Relaxed structures: Pm-3m KMgF3(100) on Pnma PbBi2S4(001)

3 cells of KMgF3(100) on 1 of PbBi2S4(001), with [010] along [010]; the film is strained by +3.3% and −0.8% in the plane and −0.5% along its normal. The learned potential PET-MAD placed the film on the substrate, for up to three pairs of terminations. DFT then relaxed up to 6 Å on each side of the interface, with the rest of the substrate held and the rest of the film rigid, and the same atoms of each slab alone.

The interface (16 Bi, 45 F, 15 K, 15 Mg, 8 Pb and 32 S atoms), relaxed in r2SCAN+rVV10:
131
Lattice="4.0817 0 0 0 11.7526 0 0 0 61.44" pbc="T T F"
S 1.02 11.451 6.796
S 3.063 3.12 7.049
Pb 1.024 8.902 8.001
Bi 3.062 0.795 8.197
S 3.059 6.433 8.51
Bi 1.026 4.331 8.558
S 3.061 9.724 9.757
S 1.018 1.959 10.129
Bi 3.064 6.978 11.169
S 1.022 5.214 11.273
Bi 1.02 10.943 11.587
Pb 3.061 2.912 12.135
S 1.02 8.674 12.828
S 3.061 0.205 13.019
S 3.061 6.081 14.086
S 1.02 2.798 14.278
Pb 3.061 8.789 14.971
Bi 1.02 5.085 15.604
Bi 3.061 1.201 15.768
S 1.02 11.126 15.857
S 1.02 7.811 17.005
S 3.061 3.942 17.363
S 3.061 0.627 18.512
Bi 1.02 10.552 18.6
Bi 3.061 6.668 18.764
Pb 1.02 2.964 19.398
S 3.061 8.954 20.091
S 1.02 5.671 20.282
S 1.02 11.547 21.349
S 3.061 3.078 21.541
Pb 1.02 8.84 22.234
Bi 3.061 0.791 22.867
Bi 1.02 4.675 23.031
S 3.061 6.503 23.12
S 3.061 9.818 24.268
S 1.02 1.934 24.627
S 1.02 5.25 25.775
Bi 3.061 7.077 25.863
Bi 1.02 10.961 26.027
Pb 3.061 2.912 26.661
S 1.02 8.674 27.354
S 3.061 0.205 27.545
S 3.061 6.081 28.612
S 1.02 2.798 28.804
Pb 3.061 8.789 29.497
Bi 1.002 5.047 30.079
S 1.042 11.146 30.388
Bi 3.101 1.207 30.455
S 0.948 7.891 31.409
S 3.106 3.767 31.885
Bi 1.048 10.342 33.044
Bi 3.088 6.671 33.141
S 3.159 0.588 33.228
Pb 0.995 2.979 33.905
S 3.146 8.941 34.365
S 0.925 5.646 34.567
F 3.726 2.989 36.265
F 1.622 1.133 36.761
Mg 3.654 1.055 36.865
F 3.661 10.881 36.855
Mg 3.768 4.947 36.963
F 1.575 8.881 37.02
Mg 3.629 8.866 36.956
F 1.74 4.775 37.119
F 3.642 6.885 37.061
F 3.678 1.167 38.814
K 1.615 10.824 38.804
F 3.75 4.774 38.901
K 1.638 6.917 38.856
F 3.643 8.932 38.91
K 1.664 2.974 38.952
F 1.645 1.025 40.821
Mg 3.686 1.033 40.847
F 3.688 6.901 40.82
F 3.683 10.847 40.831
F 3.692 2.977 40.903
F 1.661 4.943 40.867
Mg 3.7 4.942 40.863
F 1.635 8.875 40.874
Mg 3.677 8.875 40.855
F 3.688 1.032 42.827
K 1.647 2.99 42.827
F 3.688 4.949 42.827
K 1.647 6.908 42.827
F 3.688 8.867 42.827
K 1.647 10.825 42.827
F 1.647 1.032 44.793
Mg 3.688 1.032 44.793
F 3.688 2.99 44.793
F 1.647 4.949 44.793
Mg 3.688 4.949 44.793
F 3.688 6.908 44.793
F 1.647 8.867 44.793
Mg 3.688 8.867 44.793
F 3.688 10.825 44.793
F 3.688 1.032 46.759
K 1.647 2.99 46.759
F 3.688 4.949 46.759
K 1.647 6.908 46.759
F 3.688 8.867 46.759
K 1.647 10.825 46.759
F 1.647 1.032 48.724
Mg 3.688 1.032 48.724
F 3.688 2.99 48.724
F 1.647 4.949 48.724
Mg 3.688 4.949 48.724
F 3.688 6.908 48.724
F 1.647 8.867 48.724
Mg 3.688 8.867 48.724
F 3.688 10.825 48.724
F 3.686 1.032 50.698
K 1.645 2.987 50.683
F 3.686 4.95 50.698
K 1.645 6.905 50.683
F 3.686 8.867 50.698
K 1.645 10.822 50.683
F 1.646 1.032 52.663
Mg 3.685 1.032 52.679
F 3.687 2.991 52.66
F 1.646 4.949 52.663
Mg 3.685 4.949 52.679
F 3.687 6.908 52.66
F 1.646 8.867 52.663
Mg 3.685 8.867 52.679
F 3.687 10.826 52.66
F 3.685 1.033 54.645
K 1.647 2.99 54.554
F 3.685 4.95 54.645
K 1.647 6.907 54.554
F 3.685 8.868 54.645
K 1.647 10.825 54.554

The strained slab of Pm-3m KMgF3(100) alone (45 F, 15 K and 15 Mg atoms), relaxed in r2SCAN+rVV10:
75
Lattice="4.0817 0 0 0 11.7526 0 0 0 32" pbc="T T F"
F 3.688 2.99 7.081
F 3.688 6.908 7.078
F 3.689 10.825 7.079
F 1.649 1.031 7.173
Mg 3.69 1.032 7.238
F 1.649 4.949 7.171
Mg 3.69 4.95 7.237
F 1.649 8.866 7.173
Mg 3.692 8.867 7.238
K 1.653 2.99 9.11
K 1.648 6.905 9.113
K 1.651 10.823 9.109
F 3.692 1.03 9.167
F 3.691 4.951 9.166
F 3.691 8.866 9.168
F 1.652 1.03 11.13
Mg 3.693 1.031 11.138
F 3.691 2.99 11.127
F 1.651 4.947 11.129
Mg 3.692 4.948 11.138
F 3.691 6.905 11.128
F 1.651 8.864 11.13
Mg 3.693 8.866 11.137
F 3.691 10.824 11.129
F 3.693 1.029 13.105
K 1.652 2.988 13.105
F 3.693 4.947 13.105
K 1.652 6.906 13.105
F 3.693 8.864 13.105
K 1.652 10.823 13.105
F 1.652 1.029 15.07
Mg 3.693 1.029 15.07
F 3.693 2.988 15.07
F 1.652 4.947 15.07
Mg 3.693 4.947 15.07
F 3.693 6.906 15.07
F 1.652 8.864 15.07
Mg 3.693 8.864 15.07
F 3.693 10.823 15.07
F 3.693 1.029 17.036
K 1.652 2.988 17.036
F 3.693 4.947 17.036
K 1.652 6.906 17.036
F 3.693 8.864 17.036
K 1.652 10.823 17.036
F 1.652 1.029 19.002
Mg 3.693 1.029 19.002
F 3.693 2.988 19.002
F 1.652 4.947 19.002
Mg 3.693 4.947 19.002
F 3.693 6.906 19.002
F 1.652 8.864 19.002
Mg 3.693 8.864 19.002
F 3.693 10.823 19.002
F 3.691 1.03 20.976
K 1.65 2.985 20.96
F 3.691 4.947 20.976
K 1.65 6.902 20.96
F 3.691 8.865 20.976
K 1.65 10.82 20.96
F 1.651 1.029 22.94
F 3.692 2.988 22.938
F 1.651 4.947 22.94
F 3.692 6.906 22.938
F 1.651 8.864 22.94
F 3.692 10.823 22.938
Mg 3.69 1.03 22.957
Mg 3.69 4.947 22.957
Mg 3.69 8.864 22.957
K 1.652 2.987 24.832
K 1.652 6.905 24.832
K 1.652 10.822 24.832
F 3.69 1.03 24.922
F 3.69 4.948 24.922
F 3.69 8.865 24.922

The interface (16 Bi, 45 F, 15 K, 15 Mg, 8 Pb and 32 S atoms), relaxed in r2SCAN+rVV10:
131
Lattice="4.0817 0 0 0 11.7526 0 0 0 64" pbc="T T F"
S 1.02 11.451 7.724
S 3.063 3.12 7.977
Pb 1.024 8.902 8.929
Bi 3.062 0.795 9.125
S 3.059 6.433 9.438
Bi 1.026 4.331 9.486
S 3.061 9.724 10.685
S 1.018 1.959 11.057
Bi 3.064 6.978 12.097
S 1.022 5.214 12.2
Bi 1.02 10.943 12.515
Pb 3.061 2.912 13.062
S 1.02 8.674 13.756
S 3.061 0.205 13.947
S 3.061 6.081 15.014
S 1.02 2.798 15.206
Pb 3.061 8.789 15.899
Bi 1.02 5.085 16.532
Bi 3.061 1.201 16.696
S 1.02 11.126 16.785
S 1.02 7.811 17.933
S 3.061 3.942 18.291
S 3.061 0.627 19.44
Bi 1.02 10.552 19.528
Bi 3.061 6.668 19.692
Pb 1.02 2.964 20.326
S 3.061 8.954 21.019
S 1.02 5.671 21.21
S 1.02 11.547 22.277
S 3.061 3.078 22.469
Pb 1.02 8.84 23.162
Bi 3.061 0.791 23.795
Bi 1.02 4.675 23.959
S 3.061 6.503 24.048
S 3.061 9.818 25.196
S 1.02 1.934 25.554
S 1.02 5.25 26.703
Bi 3.061 7.077 26.791
Bi 1.02 10.961 26.955
Pb 3.061 2.912 27.589
S 1.02 8.674 28.282
S 3.061 0.205 28.473
S 3.061 6.081 29.54
S 1.02 2.798 29.732
Pb 3.061 8.789 30.425
Bi 1.023 5.068 30.986
S 1.022 11.103 31.278
Bi 3.065 1.147 31.366
S 1.017 7.839 32.391
S 3.064 3.812 32.824
Bi 1.02 10.278 33.973
S 3.068 0.566 34.084
Bi 3.073 6.686 34.253
Pb 1.038 3.042 34.669
S 3.063 8.996 35.405
S 1.023 5.602 35.67
F 1.356 2.957 38.289
F 1.358 10.843 38.403
K 3.397 0.971 38.46
K 3.384 5.037 38.477
F 1.388 6.972 38.467
K 3.429 8.852 38.542
Mg 1.36 2.992 40.298
F 3.402 2.994 40.312
F 1.363 1.043 40.362
F 1.363 4.945 40.352
Mg 1.372 6.918 40.396
F 3.413 6.904 40.437
F 1.37 8.882 40.448
Mg 1.366 10.835 40.365
F 3.406 10.842 40.396
K 3.406 1.047 42.343
F 1.364 2.996 42.319
K 3.408 4.937 42.347
F 1.366 10.854 42.35
F 1.37 6.891 42.361
K 3.409 8.878 42.366
F 1.367 1.037 44.317
Mg 1.367 2.996 44.317
F 3.408 2.996 44.317
F 1.367 4.955 44.317
Mg 1.367 6.913 44.317
F 3.408 6.913 44.317
F 1.367 8.872 44.317
Mg 1.367 10.831 44.317
F 3.408 10.831 44.317
K 3.408 1.037 46.282
F 1.367 2.996 46.282
K 3.408 4.955 46.282
F 1.367 6.913 46.282
K 3.408 8.872 46.282
F 1.367 10.831 46.282
F 1.367 1.037 48.248
Mg 1.367 2.996 48.248
F 3.408 2.996 48.248
F 1.367 4.955 48.248
Mg 1.367 6.913 48.248
F 3.408 6.913 48.248
F 1.367 8.872 48.248
Mg 1.367 10.831 48.248
F 3.408 10.831 48.248
K 3.408 1.037 50.214
F 1.367 2.996 50.214
K 3.408 4.955 50.214
F 1.367 6.913 50.214
K 3.408 8.872 50.214
F 1.367 10.831 50.214
F 1.364 1.038 52.19
Mg 1.367 2.997 52.181
F 3.407 2.995 52.188
F 1.364 4.956 52.19
Mg 1.367 6.915 52.181
F 3.407 6.913 52.188
F 1.364 8.873 52.19
Mg 1.367 10.832 52.181
F 3.407 10.831 52.188
K 3.405 1.036 54.203
F 1.367 2.996 54.151
K 3.405 4.953 54.203
F 1.367 6.913 54.151
K 3.405 8.871 54.203
F 1.367 10.831 54.151
Mg 1.365 2.996 56.079
F 3.406 2.998 56.135
Mg 1.365 6.913 56.079
F 3.406 6.915 56.135
Mg 1.365 10.831 56.079
F 3.406 10.833 56.135
F 1.359 1.036 56.242
F 1.359 4.954 56.242
F 1.359 8.871 56.242

The strained slab of Pm-3m KMgF3(100) alone (45 F, 15 K and 15 Mg atoms), relaxed in r2SCAN+rVV10:
75
Lattice="4.0817 0 0 0 11.7526 0 0 0 32" pbc="T T F"
F 1.371 2.981 7.079
F 1.371 6.899 7.079
F 1.371 10.816 7.079
K 3.412 1.021 7.167
K 3.412 4.939 7.167
K 3.412 8.856 7.167
Mg 1.371 2.981 9.037
Mg 1.371 6.899 9.037
Mg 1.371 10.816 9.037
F 1.371 1.022 9.066
F 3.412 2.981 9.061
F 1.371 4.94 9.066
F 3.412 6.898 9.061
F 1.371 8.857 9.066
F 3.412 10.816 9.061
K 3.413 1.022 11.037
F 1.371 2.981 11.024
K 3.413 4.939 11.037
F 1.371 6.899 11.024
K 3.413 8.857 11.037
F 1.371 10.816 11.024
F 1.372 1.022 12.998
Mg 1.372 2.981 12.998
F 3.413 2.981 12.998
F 1.372 4.94 12.998
Mg 1.372 6.899 12.998
F 3.413 6.899 12.998
F 1.372 8.857 12.998
Mg 1.372 10.816 12.998
F 3.413 10.816 12.998
K 3.413 1.022 14.963
F 1.372 2.981 14.963
K 3.413 4.94 14.963
F 1.372 6.899 14.963
K 3.413 8.857 14.963
F 1.372 10.816 14.963
F 1.372 1.022 16.929
Mg 1.372 2.981 16.929
F 3.413 2.981 16.929
F 1.372 4.94 16.929
Mg 1.372 6.899 16.929
F 3.413 6.899 16.929
F 1.372 8.857 16.929
Mg 1.372 10.816 16.929
F 3.413 10.816 16.929
K 3.413 1.022 18.895
F 1.372 2.981 18.895
K 3.413 4.94 18.895
F 1.372 6.899 18.895
K 3.413 8.857 18.895
F 1.372 10.816 18.895
F 1.369 1.023 20.871
Mg 1.373 2.982 20.862
F 3.412 2.981 20.869
F 1.369 4.941 20.871
Mg 1.373 6.9 20.862
F 3.412 6.898 20.869
F 1.369 8.858 20.871
Mg 1.373 10.817 20.862
F 3.412 10.816 20.869
F 1.372 2.981 22.832
F 1.372 6.898 22.832
F 1.372 10.816 22.832
K 3.41 1.021 22.884
K 3.41 4.938 22.884
K 3.41 8.856 22.884
Mg 1.37 2.981 24.76
F 3.411 2.983 24.816
Mg 1.37 6.898 24.76
F 3.411 6.9 24.816
Mg 1.37 10.816 24.76
F 3.411 10.818 24.816
F 1.364 1.021 24.924
F 1.364 4.939 24.924
F 1.364 8.856 24.924
